Relaxed structures: Fm-3m TiN(100) on Pa-3 PdSb2(100)

5 cells of TiN(100) on 1 of PdSb2(100), with [031] along [010]; the film is strained by −2.9% and −2.9% in the plane and +1.2% along its normal. The learned potential PET-MAD placed the film on the substrate, for up to three pairs of terminations. DFT then relaxed up to 6 Å on each side of the interface, with the rest of the substrate held and the rest of the film rigid, and the same atoms of each slab alone.

The strained slab of Fm-3m TiN(100) alone (30 N and 30 Ti atoms), relaxed in r2SCAN+rVV10:
60
Lattice="6.4948 0 0 0 6.4948 0 0 0 24" pbc="T T F"
N 4.302 0.588 6.587
N 0.405 1.887 6.587
N 3.003 3.186 6.587
N 5.601 4.485 6.587
N 1.704 5.784 6.587
Ti 2.353 1.238 6.789
Ti 4.951 2.537 6.789
Ti 1.054 3.835 6.789
Ti 3.652 5.134 6.789
Ti 6.25 6.433 6.789
Ti 4.302 0.588 8.828
N 2.353 1.238 8.775
Ti 0.405 1.887 8.828
N 4.951 2.537 8.775
Ti 3.003 3.186 8.828
N 1.054 3.835 8.775
Ti 5.601 4.485 8.828
N 3.652 5.135 8.775
Ti 1.704 5.784 8.828
N 6.25 6.433 8.775
Ti 2.353 1.238 10.877
Ti 4.951 2.537 10.877
Ti 1.054 3.835 10.877
Ti 3.652 5.134 10.877
Ti 6.25 6.433 10.877
N 4.302 0.588 10.96
N 0.405 1.887 10.96
N 3.003 3.186 10.96
N 5.601 4.485 10.96
N 1.704 5.784 10.96
Ti 4.302 0.589 13.087
N 2.354 1.237 13.055
Ti 0.405 1.887 13.087
N 4.952 2.536 13.055
Ti 3.003 3.187 13.087
N 1.055 3.835 13.055
Ti 5.601 4.485 13.087
N 3.653 5.134 13.055
Ti 1.704 5.784 13.087
N 6.251 6.433 13.055
N 4.3 0.586 15.206
Ti 2.35 1.236 15.183
N 0.403 1.885 15.206
Ti 4.948 2.534 15.183
N 3.001 3.184 15.206
Ti 1.051 3.833 15.183
N 5.599 4.483 15.206
Ti 3.649 5.132 15.183
N 1.702 5.782 15.206
Ti 6.247 6.431 15.183
Ti 4.301 0.586 17.215
Ti 0.404 1.885 17.215
Ti 3.002 3.184 17.215
Ti 5.599 4.483 17.215
Ti 1.703 5.782 17.215
N 2.353 1.237 17.432
N 4.951 2.536 17.432
N 1.054 3.835 17.432
N 3.652 5.134 17.432
N 6.25 6.433 17.432
